Relaxed structures: WSi

In WSi, one Si atom in 16 was replaced by Ge, As or Bi. All runs used one cell of 32 atoms, in which the atoms and the lattice relaxed.

WSi (P4/nmm), relaxed in r2SCAN+SOC:
{"group": "P4/nmm", "origin": 2, "cell": {"a": 3.167, "c": 5.577}, "sites": [["Si", "2c", 0.25, 0.25, 0.3753], ["W", "2c", 0.25, 0.25, 0.8494]]}

WSi (P4/nmm), relaxed in HSE06:
{"group": "P4/nmm", "origin": 2, "cell": {"a": 3.162, "c": 5.57}, "sites": [["Si", "2c", 0.25, 0.25, 0.3745], ["W", "2c", 0.25, 0.25, 0.8498]]}

Ge substituting for Si in WSi (P4/nmm), 1 in 16, relaxed in r2SCAN:
{"group": "I4mm", "cell": {"a": 8.977, "c": 11.171}, "sites": [["Ge", "2a", 0, 0, 0.5626], ["Si", "2a", 0, 0, 0.0629], ["Si", "4b", 0, 0.5, 0.0626], ["Si", "8c", 0.2497, 0.2497, 0.5623], ["Si", "8d", 0, 0.2498, 0.1873], ["Si", "8d", 0, 0.2523, 0.6885], ["W", "2a", 0, 0, 0.2993], ["W", "2a", 0, 0, 0.8013], ["W", "4b", 0, 0.5, 0.3], ["W", "8c", 0.2498, 0.2498, 0.7995], ["W", "8d", 0, 0.2497, 0.9504], ["W", "8d", 0, 0.2524, 0.4492]]}

Ge substituting for Si in WSi (P4/nmm), 1 in 16, relaxed in PBEsol:
{"group": "I4mm", "cell": {"a": 8.941, "c": 11.187}, "sites": [["Ge", "2a", 0, 0, 0.5625], ["Si", "2a", 0, 0, 0.0627], ["Si", "4b", 0, 0.5, 0.0625], ["Si", "8c", 0.2497, 0.2497, 0.5622], ["Si", "8d", 0, 0.2498, 0.1874], ["Si", "8d", 0, 0.2521, 0.6885], ["W", "2a", 0, 0, 0.2995], ["W", "2a", 0, 0, 0.8014], ["W", "4b", 0, 0.5, 0.3001], ["W", "8c", 0.2498, 0.2498, 0.7996], ["W", "8d", 0, 0.2498, 0.9503], ["W", "8d", 0, 0.2523, 0.449]]}

Ge substituting for Si in WSi (P4/nmm), 1 in 16, relaxed in r2SCAN+SOC:
{"group": "I4mm", "cell": {"a": 8.976, "c": 11.169}, "sites": [["Ge", "2a", 0, 0, 0.5626], ["Si", "2a", 0, 0, 0.0628], ["Si", "4b", 0, 0.5, 0.0626], ["Si", "8c", 0.2498, 0.2498, 0.5623], ["Si", "8d", 0, 0.2498, 0.1873], ["Si", "8d", 0, 0.2523, 0.6885], ["W", "2a", 0, 0, 0.2992], ["W", "2a", 0, 0, 0.8012], ["W", "4b", 0, 0.5, 0.2999], ["W", "8c", 0.2498, 0.2498, 0.7994], ["W", "8d", 0, 0.2497, 0.9505], ["W", "8d", 0, 0.2524, 0.4493]]}

Ge substituting for Si in WSi (P4/nmm), 1 in 16, relaxed in HSE06:
{"group": "I4mm", "cell": {"a": 8.961, "c": 11.155}, "sites": [["Ge", "2a", 0, 0, 0.5624], ["Si", "2a", 0, 0, 0.0624], ["Si", "4b", 0, 0.5, 0.0622], ["Si", "8c", 0.2497, 0.2497, 0.5618], ["Si", "8d", 0, 0.2497, 0.1877], ["Si", "8d", 0, 0.2522, 0.6889], ["W", "2a", 0, 0, 0.2995], ["W", "2a", 0, 0, 0.8015], ["W", "4b", 0, 0.5, 0.3001], ["W", "8c", 0.2498, 0.2498, 0.7996], ["W", "8d", 0, 0.2497, 0.9503], ["W", "8d", 0, 0.2523, 0.449]]}

As substituting for Si in WSi (P4/nmm), 1 in 16, relaxed in r2SCAN:
{"group": "I4mm", "cell": {"a": 8.977, "c": 11.18}, "sites": [["As", "2a", 0, 0, 0.5609], ["Si", "2a", 0, 0, 0.0625], ["Si", "4b", 0, 0.5, 0.0619], ["Si", "8c", 0.2487, 0.2487, 0.0624], ["Si", "8d", 0, 0.2502, 0.1869], ["Si", "8d", 0, 0.2548, 0.6894], ["W", "2a", 0, 0, 0.2964], ["W", "2a", 0, 0, 0.7997], ["W", "4b", 0, 0.5, 0.2999], ["W", "8c", 0.2497, 0.2497, 0.2992], ["W", "8d", 0, 0.2498, 0.9503], ["W", "8d", 0, 0.2504, 0.4509]]}

As substituting for Si in WSi (P4/nmm), 1 in 16, relaxed in PBEsol:
{"group": "I4mm", "cell": {"a": 8.941, "c": 11.191}, "sites": [["As", "2a", 0, 0, 0.5612], ["Si", "2a", 0, 0, 0.0624], ["Si", "4b", 0, 0.5, 0.0618], ["Si", "8c", 0.2488, 0.2488, 0.0623], ["Si", "8d", 0, 0.2502, 0.1871], ["Si", "8d", 0, 0.2543, 0.6895], ["W", "2a", 0, 0, 0.2967], ["W", "2a", 0, 0, 0.7999], ["W", "4b", 0, 0.5, 0.3001], ["W", "8c", 0.2497, 0.2497, 0.2993], ["W", "8d", 0, 0.2498, 0.9501], ["W", "8d", 0, 0.2502, 0.4507]]}

As substituting for Si in WSi (P4/nmm), 1 in 16, relaxed in r2SCAN+SOC:
{"group": "I4mm", "cell": {"a": 8.976, "c": 11.177}, "sites": [["As", "2a", 0, 0, 0.561], ["Si", "2a", 0, 0, 0.0625], ["Si", "4b", 0, 0.5, 0.062], ["Si", "8c", 0.2487, 0.2487, 0.0624], ["Si", "8d", 0, 0.2502, 0.1869], ["Si", "8d", 0, 0.2548, 0.6894], ["W", "2a", 0, 0, 0.2963], ["W", "2a", 0, 0, 0.7995], ["W", "4b", 0, 0.5, 0.2998], ["W", "8c", 0.2497, 0.2497, 0.2991], ["W", "8d", 0, 0.2498, 0.9504], ["W", "8d", 0, 0.2504, 0.451]]}

As substituting for Si in WSi (P4/nmm), 1 in 16, relaxed in HSE06:
{"group": "I4mm", "cell": {"a": 8.961, "c": 11.16}, "sites": [["As", "2a", 0, 0, 0.5607], ["Si", "2a", 0, 0, 0.0621], ["Si", "4b", 0, 0.5, 0.0615], ["Si", "8c", 0.2487, 0.2487, 0.062], ["Si", "8d", 0, 0.2502, 0.1874], ["Si", "8d", 0, 0.2545, 0.6897], ["W", "2a", 0, 0, 0.2966], ["W", "2a", 0, 0, 0.7997], ["W", "4b", 0, 0.5, 0.2999], ["W", "8c", 0.2497, 0.2497, 0.2993], ["W", "8d", 0, 0.2498, 0.9501], ["W", "8d", 0, 0.2502, 0.4509]]}

Bi substituting for Si in WSi (P4/nmm), 1 in 16, relaxed in r2SCAN:
{"group": "I4mm", "cell": {"a": 9.052, "c": 11.246}, "sites": [["Bi", "2a", 0, 0, 0.5635], ["Si", "2a", 0, 0, 0.0628], ["Si", "4b", 0, 0.5, 0.0627], ["Si", "8c", 0.2495, 0.2495, 0.0608], ["Si", "8d", 0, 0.2489, 0.187], ["Si", "8d", 0, 0.2602, 0.6933], ["W", "2a", 0, 0, 0.2956], ["W", "2a", 0, 0, 0.8065], ["W", "4b", 0, 0.5, 0.3002], ["W", "8c", 0.2496, 0.2496, 0.7981], ["W", "8d", 0, 0.2494, 0.9514], ["W", "8d", 0, 0.2599, 0.4459]]}

Bi substituting for Si in WSi (P4/nmm), 1 in 16, relaxed in PBEsol:
{"group": "I4mm", "cell": {"a": 9.013, "c": 11.264}, "sites": [["Bi", "2a", 0, 0, 0.5633], ["Si", "2a", 0, 0, 0.0626], ["Si", "4b", 0, 0.5, 0.0628], ["Si", "8c", 0.2497, 0.2497, 0.0608], ["Si", "8d", 0, 0.2489, 0.1871], ["Si", "8d", 0, 0.2597, 0.6935], ["W", "2a", 0, 0, 0.2958], ["W", "2a", 0, 0, 0.8063], ["W", "4b", 0, 0.5, 0.3002], ["W", "8c", 0.2496, 0.2496, 0.7982], ["W", "8d", 0, 0.2496, 0.9512], ["W", "8d", 0, 0.2598, 0.4456]]}

Bi substituting for Si in WSi (P4/nmm), 1 in 16, relaxed in r2SCAN+SOC:
{"group": "I4mm", "cell": {"a": 9.051, "c": 11.245}, "sites": [["Bi", "2a", 0, 0, 0.563], ["Si", "2a", 0, 0, 0.0628], ["Si", "4b", 0, 0.5, 0.0628], ["Si", "8c", 0.2495, 0.2495, 0.0609], ["Si", "8d", 0, 0.2489, 0.187], ["Si", "8d", 0, 0.2602, 0.6932], ["W", "2a", 0, 0, 0.2953], ["W", "2a", 0, 0, 0.8061], ["W", "4b", 0, 0.5, 0.3001], ["W", "8c", 0.2496, 0.2496, 0.798], ["W", "8d", 0, 0.2495, 0.9515], ["W", "8d", 0, 0.2601, 0.4461]]}

Bi substituting for Si in WSi (P4/nmm), 1 in 16, relaxed in HSE06:
{"group": "I4mm", "cell": {"a": 9.035, "c": 11.225}, "sites": [["Bi", "2a", 0, 0, 0.5635], ["Si", "2a", 0, 0, 0.0624], ["Si", "4b", 0, 0.5, 0.0622], ["Si", "8c", 0.2495, 0.2495, 0.0604], ["Si", "8d", 0, 0.2488, 0.1874], ["Si", "8d", 0, 0.26, 0.6936], ["W", "2a", 0, 0, 0.2958], ["W", "2a", 0, 0, 0.8066], ["W", "4b", 0, 0.5, 0.3004], ["W", "8c", 0.2496, 0.2496, 0.7982], ["W", "8d", 0, 0.2494, 0.9512], ["W", "8d", 0, 0.2594, 0.4458]]}
